Relaxed structures: Imm2 Cu2SnTe3(010) on Fm-3m TaN(100)

3 cells of Cu2SnTe3(010) on 8 of TaN(100), with [100] along [001]; the film is strained by +0.9% and −3.1% in the plane and +1.4% along its normal. The learned potential PET-MAD placed the film on the substrate, for up to three pairs of terminations. DFT then relaxed up to 6 Å on each side of the interface, with the rest of the substrate held and the rest of the film rigid, and the same atoms of each slab alone.

The strained slab of Imm2 Cu2SnTe3(010) alone (12 Cu, 6 Sn and 18 Te atoms), relaxed in r2SCAN+rVV10:
36
Lattice="3.1032 3.1032 0 -12.4126 12.4126 0 0 0 25.6" pbc="T T F"
Te -0.19 3.964 7.055
Te -4.327 8.101 7.055
Te -8.465 12.239 7.055
Cu -1.027 1.698 7.786
Cu -5.164 5.835 7.786
Cu -9.302 9.973 7.786
Sn -1.09 4.862 9.489
Sn -5.227 8.999 9.489
Sn -9.365 13.137 9.489
Te 0.208 0.46 9.588
Te -3.929 4.598 9.588
Te -8.067 8.735 9.588
Cu -0.712 1.378 11.794
Cu -4.849 5.515 11.794
Cu -8.987 9.653 11.794
Te -0.07 3.839 11.869
Te -4.207 7.976 11.869
Te -8.345 12.114 11.869
Te -3.683 4.345 13.738
Te -7.821 8.483 13.738
Te -11.958 12.621 13.738
Cu -1.219 4.983 13.849
Cu -5.357 9.121 13.849
Cu -9.494 13.259 13.849
Sn -0.565 1.233 16.123
Te -0.297 4.064 16.058
Sn -4.702 5.371 16.123
Te -4.435 8.201 16.058
Sn -8.84 9.508 16.123
Te -8.572 12.339 16.058
Cu -1.549 5.324 17.851
Cu -5.686 9.462 17.851
Cu -9.824 13.6 17.851
Te 0.315 0.358 18.566
Te -3.823 4.495 18.566
Te -7.96 8.633 18.566
